Relaxed point defects in GeZn2S4 (I-42m)

Each is one defect in a periodic cell, named by the atoms that it adds and removes. Nearby atoms may have rearranged, and its site needn't be the most stable one. Unless it was free, the lattice is the bulk crystal's, which may come from another functional.

One Zn vacancy (Ge9S36Zn17, net moment 2 μB), relaxed in r2SCAN:
62
Lattice="0 0 -9.9783 8.1909 -8.1909 -4.9891 -16.3818 0 9.9783" pbc="T T T"
Zn 5.476 -8.166 -12.436
S -1.34 -6.789 -8.797
S 4.138 -6.793 -8.803
S 1.34 -4.132 -8.797
S -1.329 -1.32 -8.789
Zn 5.471 -8.176 -7.476
Zn -2.751 -5.459 -7.481
Zn 2.751 -5.462 -7.481
Zn -0.001 -2.73 -7.487
S 1.406 -6.861 -6.171
S -1.406 -4.06 -6.171
S -4.079 -1.391 -6.169
S -4.092 -6.85 -6.147
Ge -8.168 -8.162 -4.958
Ge -8.214 -2.76 -4.958
Ge -2.734 -2.716 -4.993
S -1.401 -6.867 -3.808
S 4.054 -6.87 -3.806
S -4.054 -4.051 -3.806
S 1.401 -4.054 -3.808
S -6.861 -1.41 -3.8
S -1.389 -1.369 -3.831
S -6.907 -6.828 -3.735
S -9.475 -4.093 -3.735
Zn -5.486 -8.176 -2.531
Zn -2.731 -5.462 -2.491
Zn 2.731 -5.46 -2.491
Zn -5.476 -2.756 -2.458
Zn -10.896 -2.745 -2.531
Zn 0.002 -2.71 -2.497
Zn -8.19 0 -2.498
S -9.559 -6.745 -1.254
S -6.823 -4.176 -1.254
S -4.14 -6.79 -1.189
S 1.329 -6.801 -1.181
S -12.242 -4.131 -1.189
S -1.329 -4.12 -1.181
S -9.601 -1.323 -1.184
S -4.112 -1.34 -1.18
Ge -10.892 -5.484 -0.031
Ge 0 -5.461 0
Ge -5.49 -5.438 -0.031
Ge -10.936 -0.003 0.004
Ge -5.457 -0.015 -0.004
S -6.801 -6.789 1.165
S -9.581 -4.132 1.165
S -4.138 -4.128 1.175
S -6.802 -1.361 1.158
S -12.261 -1.348 1.18
Zn -5.475 -8.181 2.487
Zn -8.191 -5.461 2.495
Zn -10.907 -2.74 2.487
Zn -5.471 -2.745 2.503
Zn -8.192 -0.02 2.492
S -9.519 -6.85 3.824
S -12.29 -4.071 3.831
S -6.863 -4.071 3.824
S -14.972 -1.407 3.806
S -9.524 -1.408 3.814
Ge -13.637 -2.727 4.993
S -12.312 -1.382 6.169
S -15.049 -1.322 8.803
